Relaxed structures: Pm-3m MgPd(110) on R-3c NdAlO3(01-12)

6 cells of MgPd(110) on 3 of NdAlO3(01-12), with [1-11] along [2-1-10]; the film is strained by +2.8% and −2.3% in the plane and −0.3% along its normal. The learned potential PET-MAD placed the film on the substrate, for up to three pairs of terminations. DFT then relaxed up to 6 Å on each side of the interface, with the rest of the substrate held and the rest of the film rigid, and the same atoms of each slab alone.

The interface (30 Al, 36 Mg, 30 Nd, 90 O and 36 Pd atoms), relaxed in r2SCAN+rVV10:
222
Lattice="0 5.3164 0 -15.8287 0 0 0 0 46.08" pbc="T T F"
O -10.683 0.335 6.922
O -5.407 0.335 6.922
O -0.13 0.335 6.922
Nd -10.682 2.441 7.19
Nd -5.406 2.441 7.19
Nd -0.13 2.441 7.19
O -14.67 3.875 8.706
O -12.009 3.905 8.697
O -9.393 3.875 8.706
O -6.732 3.905 8.697
O -4.117 3.875 8.706
O -1.456 3.905 8.697
Al -10.689 5.244 8.717
Al -5.412 5.244 8.717
Al -0.136 5.244 8.717
O -14.627 1.379 8.983
O -11.99 1.403 8.988
O -9.35 1.379 8.983
O -6.714 1.403 8.988
O -4.074 1.379 8.983
O -1.438 1.403 8.988
Al -13.322 2.703 9.059
Al -8.046 2.703 9.059
Al -2.77 2.703 9.059
Nd -13.34 0.046 10.679
Nd -8.063 0.046 10.679
Nd -2.787 0.046 10.679
O -10.668 5.121 10.727
O -5.392 5.121 10.727
O -0.116 5.121 10.727
Nd -10.696 2.658 10.796
Nd -5.42 2.658 10.796
Nd -0.144 2.658 10.796
O -13.31 2.876 10.839
O -8.033 2.876 10.839
O -2.757 2.876 10.839
O -12.088 1.217 12.506
O -6.812 1.217 12.506
O -1.536 1.217 12.506
O -14.72 1.426 12.518
O -9.443 1.426 12.518
O -4.167 1.426 12.518
Al -10.673 0 12.683
Al -5.397 0 12.683
Al -0.121 0 12.683
Al -13.311 2.658 12.683
Al -8.035 2.658 12.683
Al -2.759 2.658 12.683
O -11.866 3.862 12.859
O -6.59 3.862 12.859
O -1.314 3.862 12.859
O -14.504 4.113 12.859
O -9.228 4.113 12.859
O -3.952 4.113 12.859
Nd -13.291 0 14.555
Nd -8.015 0 14.555
Nd -2.739 0 14.555
O -10.653 0.251 14.555
O -5.377 0.251 14.555
O -0.101 0.251 14.555
O -13.291 2.408 14.555
O -8.015 2.408 14.555
O -2.739 2.408 14.555
Nd -10.653 2.658 14.555
Nd -5.377 2.658 14.555
Nd -0.101 2.658 14.555
O -14.717 3.862 16.251
O -9.44 3.862 16.251
O -4.164 3.862 16.251
O -12.079 4.113 16.251
O -6.802 4.113 16.251
O -1.526 4.113 16.251
Al -10.633 0 16.428
Al -5.357 0 16.428
Al -0.081 0 16.428
Al -13.271 2.658 16.428
Al -7.995 2.658 16.428
Al -2.719 2.658 16.428
O -14.464 1.204 16.604
O -9.188 1.204 16.604
O -3.912 1.204 16.604
O -11.826 1.454 16.604
O -6.55 1.454 16.604
O -1.273 1.454 16.604
Nd -13.251 0 18.3
Nd -7.975 0 18.3
Nd -2.699 0 18.3
Nd -10.613 2.658 18.3
Nd -5.337 2.658 18.3
Nd -0.06 2.658 18.3
O -13.251 2.909 18.3
O -7.975 2.909 18.3
O -2.699 2.909 18.3
O -10.613 5.066 18.3
O -5.337 5.066 18.3
O -0.06 5.066 18.3
O -12.038 1.204 19.996
O -6.762 1.204 19.996
O -1.486 1.204 19.996
O -14.676 1.454 19.996
O -9.4 1.454 19.996
O -4.124 1.454 19.996
Al -13.228 2.67 20.149
Al -2.655 2.674 20.147
Al -0.035 0.01 20.176
Al -7.947 2.647 20.159
Al -10.579 5.308 20.184
Al -5.304 5.313 20.187
O -1.206 3.871 20.329
O -11.754 3.854 20.353
O -6.506 3.854 20.367
O -14.397 4.142 20.357
O -9.12 4.113 20.364
O -3.855 4.128 20.373
O -13.226 2.446 21.981
O -7.972 2.374 22.034
O -2.61 2.454 21.974
Nd -10.552 2.64 22.014
Nd -5.219 2.647 22.023
Nd -15.805 2.693 22.042
Nd -13.218 0.014 22.137
Nd -2.592 0.022 22.145
O -10.511 0.196 22.1
O -5.341 0.228 22.082
O -0.022 0.251 22.081
Nd -7.865 5.256 22.1
Al -2.602 2.676 23.747
O -3.967 3.927 23.703
Al -7.879 2.563 23.818
Al -13.186 2.665 23.761
O -11.877 3.942 23.756
O -14.521 4.009 23.803
O -6.633 3.96 23.838
O -9.218 3.854 23.914
O -1.327 4.059 23.852
Al -5.209 0.031 24.027
Al -15.807 0.156 24.047
O -11.813 1.416 23.971
O -3.903 1.398 23.973
O -14.476 1.456 24.033
O -1.245 1.526 24.025
Al -10.634 5.29 23.999
O -6.538 1.386 24.138
O -9.099 1.214 24.233
Nd -5.168 2.724 25.546
Nd -10.601 2.584 25.622
Nd -15.813 2.877 25.569
Mg -8.402 5.101 25.62
O -5.076 5.066 25.836
O -10.485 5.07 25.855
O -15.746 0.153 25.953
Mg -14.21 0.547 27.338
Mg -1.275 0.304 27.399
Mg -4.234 5.038 27.609
Mg -11.26 4.97 27.683
Pd -6.763 4.047 27.838
Mg -6.953 1.381 28.041
Pd -9.172 2.904 27.993
Pd -1.507 2.969 27.991
Pd -14.414 3.266 28.013
Pd -11.959 2.26 28.077
Pd -4.092 2.307 28.127
Pd -13.16 0.211 29.911
Pd -15.754 1.772 29.932
Pd -5.367 0.468 30.04
Mg -0.029 4.484 29.976
Mg -8.059 4.74 30.031
Mg -10.517 1.274 30.066
Mg -2.606 1.324 30.063
Mg -5.419 3.152 30.14
Pd -10.633 3.906 30.145
Pd -2.833 4.051 30.093
Mg -13.205 2.898 30.247
Pd -7.944 2.105 30.349
Pd -1.316 0.297 32.248
Mg -14.537 1.15 32.242
Mg -1.328 2.962 32.23
Pd -9.267 0.363 32.32
Pd -3.974 2.177 32.279
Pd -14.549 3.835 32.337
Pd -6.654 3.928 32.344
Mg -11.921 4.796 32.283
Mg -3.989 4.84 32.305
Mg -6.579 1.241 32.352
Pd -11.885 2.108 32.366
Mg -9.3 3.04 32.357
Pd -13.215 0.352 34.52
Pd -5.301 0.352 34.52
Mg -10.577 1.238 34.52
Mg -2.663 1.238 34.52
Pd -7.939 2.125 34.52
Pd -0.025 2.125 34.52
Mg -13.215 3.011 34.52
Mg -5.301 3.011 34.52
Pd -10.577 3.897 34.52
Pd -2.663 3.897 34.52
Mg -7.939 4.783 34.52
Mg -0.025 4.783 34.52
Pd -9.257 0.355 36.731
Pd -1.343 0.355 36.731
Mg -14.534 1.241 36.693
Mg -6.619 1.241 36.693
Pd -11.895 2.127 36.731
Pd -3.981 2.127 36.731
Mg -9.257 3.013 36.693
Mg -1.343 3.013 36.693
Pd -14.533 3.9 36.731
Pd -6.619 3.9 36.731
Mg -11.896 4.785 36.693
Mg -3.981 4.785 36.693
Pd -13.214 0.359 38.778
Pd -5.3 0.359 38.778
Pd -7.938 2.131 38.778
Pd -0.023 2.131 38.778
Pd -10.576 3.904 38.778
Pd -2.662 3.904 38.778
Mg -10.576 1.247 39.019
Mg -2.662 1.247 39.019
Mg -13.214 3.019 39.019
Mg -5.3 3.019 39.019
Mg -7.938 4.791 39.019
Mg -0.024 4.791 39.019

The strained slab of Pm-3m MgPd(110) alone (36 Mg and 36 Pd atoms), relaxed in r2SCAN+rVV10:
72
Lattice="0 5.3164 0 -15.8287 0 0 0 0 25.6" pbc="T T F"
Mg -14.23 1.317 7.142
Mg -6.315 1.317 7.142
Mg -8.953 3.089 7.142
Mg -1.039 3.089 7.142
Mg -11.592 4.861 7.142
Mg -3.677 4.861 7.142
Pd -8.953 0.43 7.425
Pd -1.039 0.43 7.425
Pd -11.591 2.203 7.425
Pd -3.677 2.203 7.425
Pd -14.23 3.975 7.425
Pd -6.315 3.975 7.425
Pd -12.911 0.427 9.45
Pd -4.997 0.427 9.45
Pd -15.549 2.199 9.45
Pd -7.635 2.199 9.45
Pd -10.273 3.971 9.45
Pd -2.359 3.971 9.45
Mg -10.274 1.313 9.508
Mg -2.36 1.313 9.508
Mg -12.912 3.085 9.508
Mg -4.998 3.085 9.508
Mg -15.55 4.857 9.508
Mg -7.636 4.857 9.508
Pd -8.955 0.424 11.706
Pd -1.041 0.424 11.706
Mg -14.232 1.31 11.669
Mg -6.317 1.31 11.669
Pd -11.594 2.196 11.706
Pd -3.679 2.196 11.706
Mg -8.956 3.083 11.669
Mg -1.041 3.083 11.669
Pd -14.232 3.969 11.706
Pd -6.317 3.969 11.706
Mg -11.594 4.855 11.669
Mg -3.679 4.855 11.669
Pd -12.914 0.421 13.898
Pd -5 0.421 13.898
Mg -10.276 1.307 13.898
Mg -2.361 1.307 13.898
Pd -15.552 2.193 13.898
Pd -7.638 2.193 13.898
Mg -12.914 3.079 13.898
Mg -5 3.079 13.898
Pd -10.276 3.966 13.898
Pd -2.361 3.966 13.898
Mg -15.552 4.852 13.898
Mg -7.638 4.852 13.898
Pd -8.955 0.424 16.109
Pd -1.041 0.424 16.109
Mg -14.232 1.31 16.071
Mg -6.318 1.31 16.071
Pd -11.594 2.196 16.109
Pd -3.679 2.196 16.109
Mg -8.956 3.082 16.071
Mg -1.042 3.082 16.071
Pd -14.232 3.968 16.109
Pd -6.317 3.968 16.109
Mg -11.594 4.854 16.071
Mg -3.68 4.854 16.071
Pd -12.912 0.428 18.156
Pd -4.998 0.428 18.156
Pd -15.551 2.2 18.156
Pd -7.636 2.2 18.156
Pd -10.274 3.972 18.156
Pd -2.36 3.972 18.156
Mg -10.275 1.316 18.397
Mg -2.36 1.316 18.397
Mg -12.913 3.088 18.397
Mg -4.998 3.088 18.397
Mg -15.551 4.86 18.397
Mg -7.636 4.86 18.397
